Relaxed structures from a DFT study of Al(CH3CH(CH2)CH3)2(N(CH3)2) adsorbed on Al-terminated γ-TiAl(110)

They can include metastable forms and reference structures, such as a clean host or a free molecule. Learned potentials proposed many of the starting structures, and made any amorphous part.

A slab (Al65C10H24NTi48), relaxed in rev-vdW-DF2 with the first 64 atoms held:
148
Lattice="13.8647 0 0 -4.3372 13.1689 0 0 0 27.5" pbc="T T F"
Al 5.795 0.823 6
Al 12.727 0.823 6
Al 3.519 2.469 6
Al 10.452 2.469 6
Al 1.244 4.115 6
Al 8.177 4.115 6
Al -1.031 5.761 6
Al 5.901 5.761 6
Al 3.626 7.407 6
Al 10.559 7.407 6
Al 1.351 9.054 6
Al 8.283 9.054 6
Al -0.924 10.7 6
Al 6.008 10.7 6
Al -3.2 12.346 6
Al 3.733 12.346 6
Ti 3.466 0 7.404
Ti 10.399 0 7.404
Ti 1.191 1.646 7.404
Ti 8.123 1.646 7.404
Ti -1.084 3.292 7.404
Ti 5.848 3.292 7.404
Ti 3.573 4.938 7.404
Ti 10.505 4.938 7.404
Ti 1.298 6.584 7.404
Ti 8.23 6.584 7.404
Ti -0.978 8.23 7.404
Ti 5.955 8.23 7.404
Ti -3.253 9.877 7.404
Ti 3.679 9.877 7.404
Ti 1.404 11.523 7.404
Ti 8.337 11.523 7.404
Al 5.795 0.823 8.808
Al 12.727 0.823 8.808
Al 3.519 2.469 8.808
Al 10.452 2.469 8.808
Al 1.244 4.115 8.808
Al 8.177 4.115 8.808
Al -1.031 5.761 8.808
Al 5.901 5.761 8.808
Al 3.626 7.407 8.808
Al 10.559 7.407 8.808
Al 1.351 9.054 8.808
Al 8.283 9.054 8.808
Al -0.924 10.7 8.808
Al 6.008 10.7 8.808
Al -3.2 12.346 8.808
Al 3.733 12.346 8.808
Ti 3.466 0 10.212
Ti 10.399 0 10.212
Ti 1.191 1.646 10.212
Ti 8.123 1.646 10.212
Ti -1.084 3.292 10.212
Ti 5.848 3.292 10.212
Ti 3.573 4.938 10.212
Ti 10.505 4.938 10.212
Ti 1.298 6.584 10.212
Ti 8.23 6.584 10.212
Ti -0.978 8.23 10.212
Ti 5.955 8.23 10.212
Ti -3.253 9.877 10.212
Ti 3.679 9.877 10.212
Ti 1.404 11.523 10.212
Ti 8.337 11.523 10.212
Al 5.797 0.821 11.627
Al 12.724 0.834 11.641
Al 3.512 2.468 11.63
Al 10.457 2.475 11.63
Al 1.23 4.106 11.632
Al 8.171 4.117 11.623
Al -1.031 5.748 11.636
Al 5.897 5.764 11.633
Al 3.628 7.407 11.636
Al 10.56 7.409 11.624
Al 1.357 9.051 11.631
Al 8.282 9.06 11.631
Al -0.918 10.697 11.626
Al 6.014 10.705 11.634
Al -3.196 12.345 11.617
Al 3.737 12.346 11.631
Ti 3.475 0.001 13.036
Ti 10.408 0.012 13.049
Ti 8.119 1.645 13.049
Ti 5.837 3.286 13.04
Ti 10.501 4.952 13.036
Ti 8.229 6.593 13.043
Ti -0.97 8.226 13.043
Ti -3.25 9.871 13.03
Ti 1.413 11.518 13.048
Ti 1.174 1.631 13.051
Ti 12.754 3.262 13.148
Ti 3.556 4.928 13.057
Ti 1.301 6.577 13.054
Ti 5.958 8.241 13.061
Ti 3.693 9.88 13.06
Ti 8.353 11.552 13.058
Al 8.154 4.115 14.335
Al -3.169 12.319 14.32
Al 5.796 0.821 14.361
Al 3.512 2.459 14.358
Al 10.416 2.481 14.356
Al 1.237 4.104 14.371
Al -1.031 5.771 14.352
Al 5.898 5.761 14.364
Al 3.626 7.4 14.375
Al 10.562 7.42 14.351
Al 1.356 9.048 14.369
Al 8.292 9.067 14.363
Al -0.917 10.695 14.355
Al 6.03 10.724 14.375
Al 3.741 12.351 14.367
Al 12.734 0.782 14.588
H 10.028 5.018 16.251
Al 12.528 2.966 16.485
N 12.758 0.979 16.576
H 1.165 3.566 16.554
H 10.689 0.483 16.73
H 1.009 1.097 16.782
H -4.013 12.634 17.041
H 9.998 2.618 17.076
H 0.207 4.955 17.059
H 7.468 12.326 17.129
C 11.644 0.246 17.22
C 0.156 0.548 17.206
C 0.322 3.864 17.227
C 10.133 4.752 17.323
C 10.765 3.354 17.392
H 8.075 4.017 17.448
H -1.867 5.894 17.512
H 8.247 5.752 17.821
C 8.726 4.765 17.931
H 10.524 6.83 17.85
C 10.995 5.84 17.965
H 2.94 4.043 18.091
H 11.57 0.504 18.291
H 0.126 0.717 18.296
H 10.954 3.094 18.457
C 0.86 3.667 18.663
H 2.071 5.478 18.678
H 1.048 2.591 18.825
C 2.201 4.393 18.829
H 8.764 4.521 19.006
H 11.126 5.654 19.043
H -0.346 5.208 19.616
H -1.087 3.595 19.671
C -0.131 4.134 19.73
H 2.622 4.238 19.835
H 0.282 3.98 20.739

A slab (Al65C10H24NTi48), relaxed in rev-vdW-DF2 with the first 64 atoms held:
148
Lattice="13.8647 0 0 -4.3372 13.1689 0 0 0 27.5" pbc="T T F"
Al 5.795 0.823 6
Al 12.727 0.823 6
Al 3.519 2.469 6
Al 10.452 2.469 6
Al 1.244 4.115 6
Al 8.177 4.115 6
Al -1.031 5.761 6
Al 5.901 5.761 6
Al 3.626 7.407 6
Al 10.559 7.407 6
Al 1.351 9.054 6
Al 8.283 9.054 6
Al -0.924 10.7 6
Al 6.008 10.7 6
Al -3.2 12.346 6
Al 3.733 12.346 6
Ti 3.466 0 7.404
Ti 10.399 0 7.404
Ti 1.191 1.646 7.404
Ti 8.123 1.646 7.404
Ti -1.084 3.292 7.404
Ti 5.848 3.292 7.404
Ti 3.573 4.938 7.404
Ti 10.505 4.938 7.404
Ti 1.298 6.584 7.404
Ti 8.23 6.584 7.404
Ti -0.978 8.23 7.404
Ti 5.955 8.23 7.404
Ti -3.253 9.877 7.404
Ti 3.679 9.877 7.404
Ti 1.404 11.523 7.404
Ti 8.337 11.523 7.404
Al 5.795 0.823 8.808
Al 12.727 0.823 8.808
Al 3.519 2.469 8.808
Al 10.452 2.469 8.808
Al 1.244 4.115 8.808
Al 8.177 4.115 8.808
Al -1.031 5.761 8.808
Al 5.901 5.761 8.808
Al 3.626 7.407 8.808
Al 10.559 7.407 8.808
Al 1.351 9.054 8.808
Al 8.283 9.054 8.808
Al -0.924 10.7 8.808
Al 6.008 10.7 8.808
Al -3.2 12.346 8.808
Al 3.733 12.346 8.808
Ti 3.466 0 10.212
Ti 10.399 0 10.212
Ti 1.191 1.646 10.212
Ti 8.123 1.646 10.212
Ti -1.084 3.292 10.212
Ti 5.848 3.292 10.212
Ti 3.573 4.938 10.212
Ti 10.505 4.938 10.212
Ti 1.298 6.584 10.212
Ti 8.23 6.584 10.212
Ti -0.978 8.23 10.212
Ti 5.955 8.23 10.212
Ti -3.253 9.877 10.212
Ti 3.679 9.877 10.212
Ti 1.404 11.523 10.212
Ti 8.337 11.523 10.212
Al 5.8 0.841 11.636
Al 12.731 0.817 11.626
Al 3.534 2.473 11.63
Al 10.453 2.465 11.612
Al 1.243 4.115 11.619
Al 8.165 4.113 11.642
Al -1.037 5.761 11.63
Al 5.897 5.755 11.63
Al 3.623 7.412 11.628
Al 10.554 7.401 11.634
Al 8.285 9.05 11.631
Al 1.347 9.059 11.635
Al -0.922 10.698 11.638
Al 6.009 10.699 11.628
Al -3.195 12.34 11.631
Al 3.732 12.353 11.631
Ti 1.2 1.64 13.039
Ti -1.078 3.289 13.025
Ti 3.562 4.939 13.032
Ti 1.288 6.585 13.045
Ti 8.218 6.57 13.05
Ti 5.954 8.236 13.046
Ti 3.678 9.887 13.044
Ti 8.344 11.516 13.048
Ti 6.062 13.162 13.036
Ti 3.478 -0.001 13.053
Ti 8.13 1.664 13.059
Ti 5.87 3.316 13.148
Ti 10.484 4.914 13.054
Ti -0.99 8.222 13.062
Ti 10.613 9.863 13.062
Ti 1.412 11.549 13.066
Al 3.507 2.463 14.339
Al 10.492 2.451 14.309
Al 1.229 4.107 14.335
Al 5.877 5.783 14.349
Al 3.619 7.42 14.35
Al 5.802 0.844 14.4
Al 12.736 0.819 14.352
Al -1.042 5.747 14.362
Al 10.539 7.377 14.377
Al 8.28 9.043 14.367
Al 1.348 9.059 14.367
Al -0.918 10.702 14.377
Al 6.011 10.7 14.36
Al -3.19 12.344 14.368
Al 3.741 12.354 14.363
Al 8.229 4.139 14.581
H 3.311 4.859 16.199
Al 6.162 3.292 16.429
H 5.353 0.791 16.645
N 8.058 3.966 16.558
H 8.912 2.019 16.701
H 7.606 6.042 16.768
H 10.053 3.364 17.012
H 7.053 0.898 17.082
C 6.082 1.416 17.216
H 3.182 2.568 17.225
C 9.013 3.013 17.16
C 8.227 5.268 17.242
H 9.279 5.599 17.17
H 5.468 5.664 17.216
C 3.533 4.737 17.281
C 5.057 4.656 17.425
H 1.733 3.533 17.585
H 3.422 6.893 17.621
C 2.821 3.47 17.753
H 1.865 6.051 17.825
C 2.953 5.966 17.989
H 8.842 2.915 18.244
H 7.952 5.195 18.308
H 0.292 12.528 18.388
H 5.305 4.476 18.495
C 5.654 1.266 18.696
H 4.704 1.808 18.838
H 2.983 3.308 18.832
H 1.987 12.371 18.904
C 1.066 12.962 19.041
H 3.131 5.911 19.076
H 6.851 2.938 19.458
H 7.648 1.346 19.569
C 6.68 1.868 19.656
H 0.738 12.842 20.085
H 6.344 1.773 20.7

A slab (Al65C10H24NTi48), relaxed in rev-vdW-DF2 with the first 64 atoms held:
148
Lattice="13.8647 0 0 -4.3372 13.1689 0 0 0 27.5" pbc="T T F"
Al 5.795 0.823 6
Al 12.727 0.823 6
Al 3.519 2.469 6
Al 10.452 2.469 6
Al 1.244 4.115 6
Al 8.177 4.115 6
Al -1.031 5.761 6
Al 5.901 5.761 6
Al 3.626 7.407 6
Al 10.559 7.407 6
Al 1.351 9.054 6
Al 8.283 9.054 6
Al -0.924 10.7 6
Al 6.008 10.7 6
Al -3.2 12.346 6
Al 3.733 12.346 6
Ti 3.466 0 7.404
Ti 10.399 0 7.404
Ti 1.191 1.646 7.404
Ti 8.123 1.646 7.404
Ti -1.084 3.292 7.404
Ti 5.848 3.292 7.404
Ti 3.573 4.938 7.404
Ti 10.505 4.938 7.404
Ti 1.298 6.584 7.404
Ti 8.23 6.584 7.404
Ti -0.978 8.23 7.404
Ti 5.955 8.23 7.404
Ti -3.253 9.877 7.404
Ti 3.679 9.877 7.404
Ti 1.404 11.523 7.404
Ti 8.337 11.523 7.404
Al 5.795 0.823 8.808
Al 12.727 0.823 8.808
Al 3.519 2.469 8.808
Al 10.452 2.469 8.808
Al 1.244 4.115 8.808
Al 8.177 4.115 8.808
Al -1.031 5.761 8.808
Al 5.901 5.761 8.808
Al 3.626 7.407 8.808
Al 10.559 7.407 8.808
Al 1.351 9.054 8.808
Al 8.283 9.054 8.808
Al -0.924 10.7 8.808
Al 6.008 10.7 8.808
Al -3.2 12.346 8.808
Al 3.733 12.346 8.808
Ti 3.466 0 10.212
Ti 10.399 0 10.212
Ti 1.191 1.646 10.212
Ti 8.123 1.646 10.212
Ti -1.084 3.292 10.212
Ti 5.848 3.292 10.212
Ti 3.573 4.938 10.212
Ti 10.505 4.938 10.212
Ti 1.298 6.584 10.212
Ti 8.23 6.584 10.212
Ti -0.978 8.23 10.212
Ti 5.955 8.23 10.212
Ti -3.253 9.877 10.212
Ti 3.679 9.877 10.212
Ti 1.404 11.523 10.212
Ti 8.337 11.523 10.212
Al 5.786 0.819 11.64
Al 12.721 0.83 11.628
Al 3.523 2.458 11.637
Al 10.447 2.48 11.635
Al 1.249 4.107 11.628
Al 8.183 4.126 11.643
Al -1.026 5.769 11.629
Al 5.915 5.76 11.634
Al 3.634 7.404 11.617
Al 10.575 7.417 11.643
Al 1.342 9.048 11.62
Al 8.283 9.059 11.61
Al -0.93 10.683 11.634
Al 6.001 10.706 11.624
Al -3.203 12.343 11.627
Al 3.723 12.35 11.631
Ti 10.381 0.012 13.047
Ti 1.19 1.638 13.045
Ti -1.086 3.296 13.048
Ti 3.59 4.929 13.044
Ti 1.318 6.572 13.012
Ti 5.956 8.233 13.027
Ti -3.256 9.882 13.035
Ti 3.674 9.879 13.035
Ti 1.378 11.511 13.049
Ti 8.322 11.536 13.025
Ti 8.11 1.654 13.066
Ti 5.859 3.291 13.067
Ti 10.521 4.974 13.071
Ti 8.271 6.624 13.075
Ti -0.972 8.233 13.129
Ti -0.895 13.121 13.074
Al -0.996 5.754 14.339
Al 3.646 7.407 14.33
Al 1.382 9.043 14.315
Al 8.247 9.085 14.302
Al 5.996 10.707 14.349
Al 5.773 0.803 14.38
Al 12.716 0.828 14.357
Al 3.521 2.453 14.366
Al 10.449 2.485 14.368
Al 1.255 4.109 14.355
Al 8.194 4.144 14.382
Al 5.919 5.772 14.363
Al -3.233 12.341 14.358
Al 3.711 12.341 14.366
Al -0.967 10.658 14.535
Al 10.547 7.439 14.571
Al -1.132 8.468 16.162
H 1.759 6.941 16.349
H -0.205 11.28 16.29
N 10.838 7.832 16.512
H 9.984 9.779 16.507
H 11.3 5.782 16.898
C -0.772 10.493 16.853
H 3.079 0.072 17.041
H 8.856 8.472 16.975
C 9.902 8.832 17.059
H 2.004 9.282 17.14
H -0.487 6.283 17.291
H 9.645 6.27 17.324
C 10.7 6.599 17.323
C 1.459 7.163 17.395
C -0.07 7.301 17.417
H 0.082 10.081 17.426
H -2.724 11.278 17.428
C 2.187 8.438 17.827
C -1.696 11.25 17.834
H 1.45 5.04 17.908
H 3.278 8.283 17.855
C -1.242 12.705 18.004
H 10.099 9.02 18.127
H 3.02 5.839 18.177
C 1.927 5.975 18.243
H 11.019 6.768 18.366
H -0.382 7.607 18.44
H -0.212 12.744 18.396
H 2.443 0.08 18.705
H 1.865 8.75 18.836
H -1.962 9.477 19.11
C -1.725 10.548 19.195
H 1.665 6.124 19.304
H -0.735 10.623 19.675
H -2.462 11.009 19.869

A slab (Al65C10H24NTi48), relaxed in rev-vdW-DF2 with the first 64 atoms held:
148
Lattice="13.8647 0 0 -4.3372 13.1689 0 0 0 27.5" pbc="T T F"
Al 5.795 0.823 6
Al 12.727 0.823 6
Al 3.519 2.469 6
Al 10.452 2.469 6
Al 1.244 4.115 6
Al 8.177 4.115 6
Al -1.031 5.761 6
Al 5.901 5.761 6
Al 3.626 7.407 6
Al 10.559 7.407 6
Al 1.351 9.054 6
Al 8.283 9.054 6
Al -0.924 10.7 6
Al 6.008 10.7 6
Al -3.2 12.346 6
Al 3.733 12.346 6
Ti 3.466 0 7.404
Ti 10.399 0 7.404
Ti 1.191 1.646 7.404
Ti 8.123 1.646 7.404
Ti -1.084 3.292 7.404
Ti 5.848 3.292 7.404
Ti 3.573 4.938 7.404
Ti 10.505 4.938 7.404
Ti 1.298 6.584 7.404
Ti 8.23 6.584 7.404
Ti -0.978 8.23 7.404
Ti 5.955 8.23 7.404
Ti -3.253 9.877 7.404
Ti 3.679 9.877 7.404
Ti 1.404 11.523 7.404
Ti 8.337 11.523 7.404
Al 5.795 0.823 8.808
Al 12.727 0.823 8.808
Al 3.519 2.469 8.808
Al 10.452 2.469 8.808
Al 1.244 4.115 8.808
Al 8.177 4.115 8.808
Al -1.031 5.761 8.808
Al 5.901 5.761 8.808
Al 3.626 7.407 8.808
Al 10.559 7.407 8.808
Al 1.351 9.054 8.808
Al 8.283 9.054 8.808
Al -0.924 10.7 8.808
Al 6.008 10.7 8.808
Al -3.2 12.346 8.808
Al 3.733 12.346 8.808
Ti 3.466 0 10.212
Ti 10.399 0 10.212
Ti 1.191 1.646 10.212
Ti 8.123 1.646 10.212
Ti -1.084 3.292 10.212
Ti 5.848 3.292 10.212
Ti 3.573 4.938 10.212
Ti 10.505 4.938 10.212
Ti 1.298 6.584 10.212
Ti 8.23 6.584 10.212
Ti -0.978 8.23 10.212
Ti 5.955 8.23 10.212
Ti -3.253 9.877 10.212
Ti 3.679 9.877 10.212
Ti 1.404 11.523 10.212
Ti 8.337 11.523 10.212
Al 5.808 0.833 11.636
Al 12.732 0.821 11.621
Al 3.527 2.47 11.632
Al 10.446 2.465 11.631
Al 1.244 4.116 11.628
Al 8.18 4.105 11.641
Al -1.034 5.761 11.631
Al 5.898 5.763 11.617
Al 3.62 7.41 11.627
Al 10.553 7.404 11.633
Al 8.284 9.048 11.631
Al 1.345 9.056 11.631
Al -0.927 10.7 11.635
Al 6.005 10.7 11.625
Al -3.197 12.344 11.633
Al 3.732 12.358 11.631
Ti 1.201 1.651 13.043
Ti 3.566 4.937 13.038
Ti 10.5 4.933 13.044
Ti 1.29 6.588 13.047
Ti 5.952 8.241 13.032
Ti 3.671 9.882 13.043
Ti 8.334 11.514 13.042
Ti 6.058 13.156 13.034
Ti 3.478 0.007 13.055
Ti 8.154 1.678 13.144
Ti -1.079 3.291 13.051
Ti 5.866 3.306 13.055
Ti 8.214 6.558 13.058
Ti -0.991 8.225 13.059
Ti 10.608 9.868 13.059
Ti 1.399 11.53 13.055
Al 12.748 0.823 14.331
Al 5.873 5.792 14.32
Al 3.73 12.333 14.342
Al 5.799 0.838 14.367
Al 3.527 2.478 14.363
Al 10.498 2.47 14.359
Al 1.244 4.117 14.362
Al -1.038 5.756 14.367
Al 3.619 7.412 14.356
Al 10.537 7.386 14.373
Al 8.275 9.042 14.363
Al 1.345 9.058 14.369
Al -0.926 10.704 14.374
Al 6.005 10.696 14.359
Al -3.201 12.345 14.365
Al 8.175 4.154 14.582
H 11.41 0.276 16.315
Al 8.594 2.002 16.502
N 8.146 3.955 16.569
H 6.043 3.647 16.705
H 10.15 4.655 16.762
H 2.802 13.07 16.809
H 6.568 5.337 16.956
H 6.147 1.322 17.06
C 6.827 4.276 17.15
H 8.9 5.872 17.109
H 11.073 2.644 17.171
C 9.165 4.806 17.225
C 7.135 0.882 17.325
C 11.2 0.506 17.385
C 10.392 1.81 17.425
H 5.155 12.3 17.404
H 13.137 1.485 17.657
H 6.713 11.545 17.811
C 6.111 12.461 17.928
H 8.817 12.906 18.01
C 12.553 0.657 18.09
H 6.83 4.13 18.241
H 9.237 4.577 18.303
H 10.1 2.012 18.481
H 1.819 11.824 18.63
C 7.151 0.59 18.84
H 5.055 0.008 18.974
H 5.895 12.582 19.003
H 8.119 0.118 19.083
H 12.407 0.876 19.161
C 1.711 12.757 19.204
H 6.073 2.363 19.509
H 7.847 2.56 19.504
C 7.029 1.848 19.701
H 1.731 12.504 20.277
H 7.062 1.596 20.772
